Relaxed structures: P63/mmc K3Sb(0001) on P63/m Ba4Ta2O9(0001)

2 cells of K3Sb(0001) on 2 of Ba4Ta2O9(0001), with [11-20] along [11-20]; the film is strained by +0.7% and +0.7% in the plane and −0.1% along its normal. The learned potential PET-MAD placed the film on the substrate, for up to three pairs of terminations. DFT then relaxed up to 6 Å on each side of the interface, with the rest of the substrate held and the rest of the film rigid, and the same atoms of each slab alone.

The interface (24 Ba, 30 K, 54 O, 10 Sb and 12 Ta atoms), relaxed in r2SCAN+rVV10:
130
Lattice="6.0695 0 0 0 10.5126 0 0 0 64" pbc="T T F"
Ba 0.036 10.47 7.223
O 2.014 10.033 8.539
O 5.711 1.758 8.707
O 2.607 7.179 8.734
O 4.799 9.132 8.701
O 1.551 4.026 8.758
O 4.758 4.54 8.789
Ba 0.042 6.808 9.053
Ba 3.032 1.915 9.181
Ta 3.088 8.76 9.542
Ta 6.051 3.471 9.564
Ba 3.043 5.264 10.881
O 0.258 5 11.043
O 4.215 7.766 11.037
O 1.602 8.309 11.007
O 3.35 10.291 11.041
Ba 6.066 0.001 11.138
O 1.175 2.469 11.071
O 4.607 2.931 11.084
Ta 0 3.504 12.534
Ta 3.035 8.761 12.534
Ba 3.035 1.752 12.982
Ba 0 7.008 12.982
O 5.654 1.862 13.378
O 1.63 3.966 13.378
O 4.855 4.685 13.378
O 2.619 7.118 13.378
O 4.665 9.222 13.378
O 1.82 9.941 13.378
Ba 0 0 15.152
Ba 3.035 5.256 15.152
O 4.249 0.571 16.926
O 1.405 1.291 16.926
O 3.45 3.394 16.926
O 1.214 5.827 16.926
O 4.439 6.547 16.926
O 0.415 8.651 16.926
Ba 0 3.504 17.323
Ba 3.035 8.761 17.323
Ta 3.035 1.752 17.771
Ta 0 7.008 17.771
Ba 0 0 19.257
O 2.745 0.235 19.257
O 4.494 2.26 19.257
O 1.866 2.762 19.257
Ba 3.035 5.256 19.257
O 5.779 5.491 19.257
O 1.459 7.516 19.257
O 4.9 8.018 19.257
Ta 3.035 1.752 20.742
Ta 0 7.008 20.742
Ba 0 3.504 21.19
Ba 3.035 8.761 21.19
O 4.249 0.571 21.587
O 1.405 1.291 21.587
O 3.45 3.394 21.587
O 1.214 5.827 21.587
O 4.439 6.547 21.587
O 0.415 8.651 21.587
Ba 0 0 23.361
Ba 3.035 5.256 23.361
O 5.654 1.862 25.135
O 1.63 3.966 25.135
O 4.855 4.685 25.135
O 2.619 7.118 25.135
O 4.665 9.222 25.135
O 1.82 9.941 25.135
Ba 3.035 1.752 25.532
Ba 0 7.008 25.532
Ta 6.069 3.505 25.964
Ta 3.035 8.761 25.963
O 1.18 2.512 27.471
O 4.615 2.99 27.466
O 0.279 5.029 27.459
Ba 3.031 5.26 27.468
O 4.213 7.757 27.46
O 1.575 8.23 27.458
O 3.304 10.279 27.47
Ba 0.001 -0.001 27.561
Ta 6.067 3.498 28.909
Ta 3.031 8.768 28.913
Ba 3.037 1.715 29.507
Ba 6.063 7.052 29.476
O 5.726 1.886 29.82
O 1.589 4.03 29.84
O 4.817 4.625 29.827
O 2.699 7.112 29.835
O 4.594 9.289 29.833
O 1.778 9.849 29.827
Ba 3.042 5.264 31.526
K 6.051 10.496 31.649
K 0.017 3.341 32.117
K 2.988 8.943 32.105
Sb 0.004 6.819 33.532
Sb 3.068 1.936 33.565
K 3.062 5.311 35.035
K 0.053 2.909 35.318
K 3.256 9.16 35.308
K 3.12 1.764 37.129
K 0.086 7.021 37.129
K 0.086 0.012 38.913
Sb 0.086 3.516 38.913
K 3.12 5.269 38.913
Sb 3.12 8.773 38.913
K 3.12 1.764 40.698
K 0.086 7.021 40.698
K 0.086 3.516 42.472
K 3.12 8.773 42.472
K 0.086 0.012 44.257
Sb 3.12 1.764 44.257
K 3.12 5.269 44.257
Sb 0.086 7.021 44.257
K 0.086 3.516 46.041
K 3.12 8.773 46.041
K 3.12 1.764 47.816
K 0.086 7.021 47.816
K 0.086 0.012 49.6
Sb 0.086 3.516 49.6
K 3.12 5.269 49.6
Sb 3.12 8.773 49.6
K 3.12 1.764 51.385
K 0.086 7.021 51.385
K 0.076 3.522 53.154
K 3.111 8.778 53.154
K 0.088 0.016 54.935
K 3.123 5.273 54.935
Sb 3.128 1.761 54.993
Sb 0.093 7.017 54.993
K 0.088 3.517 56.719
K 3.123 8.773 56.719

The strained slab of P63/mmc K3Sb(0001) alone (30 K and 10 Sb atoms), relaxed in r2SCAN+rVV10:
40
Lattice="6.0695 0 0 0 10.5126 0 0 0 38.4" pbc="T T F"
K 0.072 3.549 6.73
K 3.101 8.826 6.728
Sb 3.108 1.802 8.449
K 0.08 0.043 8.543
K 3.109 5.302 8.514
Sb 0.069 7.057 8.46
K 0.072 3.547 10.31
K 3.125 8.79 10.309
K 3.104 1.788 12.081
K 0.069 7.044 12.081
K 0.069 0.036 13.866
Sb 0.069 3.54 13.866
K 3.104 5.292 13.866
Sb 3.104 8.796 13.866
K 3.104 1.788 15.65
K 0.069 7.044 15.65
K 0.069 3.54 17.425
K 3.104 8.796 17.425
K 0.069 0.036 19.21
Sb 3.104 1.788 19.21
K 3.104 5.292 19.21
Sb 0.069 7.044 19.21
K 0.069 3.54 20.994
K 3.104 8.796 20.994
K 3.104 1.788 22.769
K 0.069 7.044 22.769
K 0.069 0.036 24.553
Sb 0.069 3.54 24.553
K 3.104 5.292 24.553
Sb 3.104 8.796 24.553
K 3.104 1.788 26.338
K 0.069 7.044 26.338
K 0.059 3.545 28.106
K 3.094 8.801 28.106
K 0.072 0.04 29.888
Sb 3.112 1.784 29.946
K 3.107 5.296 29.888
Sb 0.077 7.04 29.946
K 0.071 3.54 31.672
K 3.106 8.796 31.672
